Relaxed point defects in Ir2Pb2O7 (Fd-3m)

Each is one defect in a periodic cell, named by the atoms that it adds and removes. Nearby atoms may have rearranged, and its site needn't be the most stable one. Unless it was free, the lattice is the bulk crystal's, which may come from another functional.

One O vacancy (Ir16O55Pb16), relaxed in r2SCAN:
87
Lattice="0 10.2734 0 -10.2734 0 0 0 0 10.2734" pbc="T T T"
Pb -5.145 0.018 0.018
Pb -2.586 2.576 0.018
Pb -10.256 5.129 0.018
Pb -7.697 7.687 0.018
O -6.421 3.853 0.779
O -1.284 8.989 0.804
O -6.91 1.275 1.275
O -0.818 1.278 1.278
O -8.999 3.363 1.275
O -3.843 4.342 1.275
O -5.932 6.43 1.275
O -1.75 6.427 1.278
O -3.847 8.523 1.278
O -8.995 9.455 1.278
O -3.959 1.391 1.391
O -8.883 6.314 1.391
O -1.284 3.853 1.758
O -6.421 8.989 1.758
Pb -2.586 0.018 2.576
Pb -5.202 2.634 2.634
Ir -0.01 2.562 2.562
Pb -7.64 5.071 2.634
Ir -2.558 5.144 2.562
Pb -10.256 7.687 2.576
Ir -5.13 7.715 2.562
Ir -7.712 10.263 2.562
O -8.999 1.275 3.363
O -3.843 6.43 3.363
O -6.421 0.779 3.853
O -1.284 1.758 3.853
O -9.495 3.853 3.853
O -3.347 3.853 3.853
O -1.284 5.947 3.853
O -6.421 6.926 3.853
O -8.515 8.989 3.853
O -4.327 8.989 3.853
O -1.284 8.989 3.853
O -3.843 1.275 4.342
O -8.999 6.43 4.342
Pb -10.256 0.018 5.129
Pb -7.64 2.634 5.071
Ir -2.558 2.562 5.144
Pb -5.202 5.071 5.071
Ir -0.01 5.144 5.144
Ir -7.712 7.715 5.144
Pb -2.586 7.687 5.129
Ir -5.13 10.263 5.144
O -1.284 3.853 5.947
O -6.421 8.989 5.947
O -8.883 1.391 6.314
O -3.959 6.314 6.314
O -5.932 1.275 6.43
O -1.75 1.278 6.427
O -3.843 3.363 6.43
O -8.999 4.342 6.43
O -6.91 6.43 6.43
O -0.818 6.427 6.427
O -8.995 8.523 6.427
O -3.847 9.455 6.427
O -6.421 3.853 6.926
O -1.284 8.989 6.901
Pb -7.697 0.018 7.687
Pb -10.256 2.576 7.687
Ir -5.13 2.562 7.715
Ir -7.712 5.144 7.715
Pb -2.586 5.129 7.687
Pb -5.145 7.687 7.687
Ir -0.007 7.712 7.712
Ir -2.562 10.267 7.712
O -3.847 1.278 8.523
O -8.995 6.427 8.523
O -1.284 0.804 8.989
O -6.421 1.758 8.989
O -8.515 3.853 8.989
O -4.327 3.853 8.989
O -1.284 3.853 8.989
O -6.421 5.947 8.989
O -1.284 6.901 8.989
O -9.469 8.989 8.989
O -6.421 8.989 8.989
O -3.372 8.989 8.989
O -8.995 1.278 9.455
O -3.847 6.427 9.455
Ir -7.712 2.562 10.263
Ir -5.13 5.144 10.263
Ir -2.562 7.712 10.267
Ir -0.007 10.267 10.267
